Relaxed structures from a DFT study of the reaction PH3(g) → PH2* + H* (dissociative adsorption) at the two atoms of one dimer (bare Ge and bare Ge) on clean Ge(001)-2×1, strained by −3.0% in its plane

They can include metastable forms and reference structures, such as a clean host or a free molecule. Learned potentials proposed many of the starting structures, and made any amorphous part.

A slab (Ge112H35P), relaxed in r2SCAN+rVV10 with the first 64 atoms held:
148
Lattice="15.5209 0 0 0 15.5209 0 0 0 25" pbc="T T F"
H 1.94 0.792 6
H 5.82 0.792 6
H 9.701 0.792 6
H 13.581 0.792 6
H 1.94 3.088 6
H 5.82 3.088 6
H 9.701 3.088 6
H 13.581 3.088 6
H 1.94 4.672 6
H 5.82 4.672 6
H 9.701 4.672 6
H 13.581 4.672 6
H 1.94 6.968 6
H 5.82 6.968 6
H 9.701 6.968 6
H 13.581 6.968 6
H 1.94 8.552 6
H 5.82 8.552 6
H 9.701 8.552 6
H 13.581 8.552 6
H 1.94 10.849 6
H 5.82 10.849 6
H 9.701 10.849 6
H 13.581 10.849 6
H 1.94 12.433 6
H 5.82 12.433 6
H 9.701 12.433 6
H 13.581 12.433 6
H 1.94 14.729 6
H 5.82 14.729 6
H 9.701 14.729 6
H 13.581 14.729 6
Ge 1.94 1.94 7.026
Ge 5.82 1.94 7.026
Ge 9.701 1.94 7.026
Ge 13.581 1.94 7.026
Ge 1.94 5.82 7.026
Ge 5.82 5.82 7.026
Ge 9.701 5.82 7.026
Ge 13.581 5.82 7.026
Ge 1.94 9.701 7.026
Ge 5.82 9.701 7.026
Ge 9.701 9.701 7.026
Ge 13.581 9.701 7.026
Ge 1.94 13.581 7.026
Ge 5.82 13.581 7.026
Ge 9.701 13.581 7.026
Ge 13.581 13.581 7.026
Ge 0 1.94 8.47
Ge 3.88 1.94 8.47
Ge 7.76 1.94 8.47
Ge 11.641 1.94 8.47
Ge 0 5.82 8.47
Ge 3.88 5.82 8.47
Ge 7.76 5.82 8.47
Ge 11.641 5.82 8.47
Ge 0 9.701 8.47
Ge 3.88 9.701 8.47
Ge 7.76 9.701 8.47
Ge 11.641 9.701 8.47
Ge 0 13.581 8.47
Ge 3.88 13.581 8.47
Ge 7.76 13.581 8.47
Ge 11.641 13.581 8.47
Ge 3.94 0 9.916
Ge 11.692 0 9.916
Ge 15.506 0 9.906
Ge 3.899 3.88 9.907
Ge 7.705 3.88 9.912
Ge 11.653 3.88 9.905
Ge 15.465 3.881 9.914
Ge 3.94 7.76 9.916
Ge 7.742 7.764 9.902
Ge 11.693 7.76 9.916
Ge 15.507 7.761 9.906
Ge 3.897 11.64 9.907
Ge 7.705 11.641 9.916
Ge 11.652 11.64 9.907
Ge 15.463 11.641 9.915
Ge 7.741 15.518 9.902
Ge 1.961 0 11.274
Ge 9.71 0.001 11.27
Ge 1.922 3.879 11.271
Ge 9.68 3.879 11.272
Ge 1.962 7.761 11.274
Ge 9.71 7.76 11.271
Ge 1.92 11.64 11.273
Ge 9.68 11.639 11.28
Ge 5.855 0.002 11.437
Ge 13.611 0.001 11.433
Ge 5.794 3.88 11.434
Ge 13.551 3.88 11.431
Ge 5.855 7.758 11.437
Ge 13.611 7.759 11.433
Ge 5.791 11.641 11.437
Ge 13.547 11.641 11.435
Ge 1.946 1.941 12.699
Ge 9.708 1.933 12.685
Ge 1.946 5.818 12.696
Ge 9.708 5.826 12.682
Ge 1.941 9.701 12.7
Ge 9.704 9.697 12.702
Ge 1.941 13.581 12.697
Ge 9.705 13.584 12.698
Ge 5.843 1.943 12.923
Ge 13.581 1.941 12.916
Ge 5.843 5.818 12.924
Ge 13.581 5.82 12.918
Ge 5.829 9.7 12.921
Ge 13.582 9.699 12.917
Ge 5.829 13.582 12.923
Ge 13.582 13.582 12.918
Ge 3.825 1.799 14.298
Ge 11.551 1.808 14.262
Ge 0.068 2.072 14.299
Ge 7.854 2.098 14.308
Ge 0.07 5.687 14.298
Ge 7.856 5.663 14.306
Ge 3.824 5.966 14.297
Ge 11.549 5.954 14.261
Ge 3.818 9.567 14.302
Ge 11.579 9.564 14.308
Ge 0.067 9.839 14.304
Ge 7.835 9.835 14.312
Ge 0.069 13.44 14.302
Ge 7.838 13.447 14.309
Ge 3.816 13.72 14.3
Ge 11.577 13.72 14.306
Ge 8.75 0.008 15.115
Ge 2.929 3.882 15.119
Ge 0.979 7.763 15.122
Ge 8.75 7.753 15.115
Ge 2.904 11.643 15.12
Ge 10.666 11.642 15.128
Ge 0.979 15.517 15.122
Ge 10.796 3.881 15.308
Ge 11.12 0.018 15.95
Ge 3.348 0.001 15.969
Ge 0.559 3.88 15.95
Ge 8.319 3.881 16.006
Ge 11.12 7.744 15.95
Ge 3.349 7.763 15.969
Ge 0.536 11.641 15.973
Ge 8.297 11.642 15.975
H 13.445 3.877 17.212
P 12.036 3.883 17.348
H 11.833 2.798 18.221
H 11.842 4.978 18.213

A slab (Ge112H35P), relaxed in r2SCAN+rVV10 with the first 64 atoms held:
148
Lattice="15.5209 0 0 0 15.5209 0 0 0 25" pbc="T T F"
H 1.94 0.792 6
H 5.82 0.792 6
H 9.701 0.792 6
H 13.581 0.792 6
H 1.94 3.088 6
H 5.82 3.088 6
H 9.701 3.088 6
H 13.581 3.088 6
H 1.94 4.672 6
H 5.82 4.672 6
H 9.701 4.672 6
H 13.581 4.672 6
H 1.94 6.968 6
H 5.82 6.968 6
H 9.701 6.968 6
H 13.581 6.968 6
H 1.94 8.552 6
H 5.82 8.552 6
H 9.701 8.552 6
H 13.581 8.552 6
H 1.94 10.849 6
H 5.82 10.849 6
H 9.701 10.849 6
H 13.581 10.849 6
H 1.94 12.433 6
H 5.82 12.433 6
H 9.701 12.433 6
H 13.581 12.433 6
H 1.94 14.729 6
H 5.82 14.729 6
H 9.701 14.729 6
H 13.581 14.729 6
Ge 1.94 1.94 7.026
Ge 5.82 1.94 7.026
Ge 9.701 1.94 7.026
Ge 13.581 1.94 7.026
Ge 1.94 5.82 7.026
Ge 5.82 5.82 7.026
Ge 9.701 5.82 7.026
Ge 13.581 5.82 7.026
Ge 1.94 9.701 7.026
Ge 5.82 9.701 7.026
Ge 9.701 9.701 7.026
Ge 13.581 9.701 7.026
Ge 1.94 13.581 7.026
Ge 5.82 13.581 7.026
Ge 9.701 13.581 7.026
Ge 13.581 13.581 7.026
Ge 0 1.94 8.47
Ge 3.88 1.94 8.47
Ge 7.76 1.94 8.47
Ge 11.641 1.94 8.47
Ge 0 5.82 8.47
Ge 3.88 5.82 8.47
Ge 7.76 5.82 8.47
Ge 11.641 5.82 8.47
Ge 0 9.701 8.47
Ge 3.88 9.701 8.47
Ge 7.76 9.701 8.47
Ge 11.641 9.701 8.47
Ge 0 13.581 8.47
Ge 3.88 13.581 8.47
Ge 7.76 13.581 8.47
Ge 11.641 13.581 8.47
Ge 3.94 -0.001 9.916
Ge 7.743 0.003 9.902
Ge 11.693 0 9.916
Ge 15.507 0.001 9.906
Ge 3.897 3.88 9.908
Ge 7.706 3.88 9.916
Ge 11.653 3.88 9.907
Ge 15.463 3.881 9.915
Ge 3.94 7.761 9.916
Ge 7.742 7.758 9.902
Ge 11.692 7.76 9.916
Ge 15.505 7.761 9.906
Ge 3.899 11.64 9.907
Ge 7.706 11.641 9.913
Ge 11.653 11.64 9.905
Ge 15.464 11.641 9.913
Ge 1.962 0.002 11.273
Ge 1.92 3.88 11.273
Ge 9.681 3.878 11.281
Ge 1.961 7.761 11.272
Ge 9.709 7.76 11.27
Ge 1.921 11.64 11.27
Ge 9.681 11.639 11.273
Ge 9.71 15.519 11.271
Ge 13.611 -0.001 11.433
Ge 5.792 3.881 11.437
Ge 13.548 3.881 11.435
Ge 5.855 7.764 11.437
Ge 13.61 7.76 11.433
Ge 5.795 11.641 11.435
Ge 13.551 11.641 11.431
Ge 5.856 15.518 11.437
Ge 1.944 1.941 12.7
Ge 9.703 1.935 12.701
Ge 1.944 5.821 12.697
Ge 9.704 5.822 12.698
Ge 1.945 9.702 12.697
Ge 9.703 9.692 12.684
Ge 1.949 13.579 12.695
Ge 9.709 13.586 12.685
Ge 5.829 1.94 12.92
Ge 13.582 1.939 12.917
Ge 5.829 5.822 12.922
Ge 13.581 5.821 12.92
Ge 5.842 9.705 12.923
Ge 13.58 9.701 12.915
Ge 5.844 13.579 12.924
Ge 13.58 13.581 12.917
Ge 3.819 1.806 14.303
Ge 11.578 1.802 14.306
Ge 0.068 2.076 14.303
Ge 7.835 2.077 14.312
Ge 0.07 5.677 14.301
Ge 7.838 5.688 14.309
Ge 3.817 5.96 14.301
Ge 11.576 5.959 14.307
Ge 3.823 9.56 14.297
Ge 11.548 9.57 14.256
Ge 0.067 9.829 14.297
Ge 7.852 9.86 14.31
Ge 0.071 13.445 14.295
Ge 7.857 13.425 14.307
Ge 3.825 13.726 14.298
Ge 11.551 13.718 14.264
Ge 0.982 0 15.118
Ge 2.906 3.883 15.121
Ge 10.665 3.88 15.127
Ge 0.981 7.754 15.119
Ge 8.746 7.771 15.117
Ge 2.926 11.643 15.118
Ge 8.748 15.516 15.117
Ge 10.798 11.641 15.305
Ge 0.557 11.638 15.948
Ge 3.35 0.002 15.97
Ge 0.537 3.878 15.972
Ge 8.297 3.883 15.976
Ge 3.35 7.763 15.969
Ge 11.118 7.782 15.951
Ge 8.325 11.643 16.007
Ge 11.118 15.509 15.952
H 13.434 11.57 17.231
P 12.024 11.612 17.352
H 11.787 10.538 18.231
H 11.846 12.714 18.209
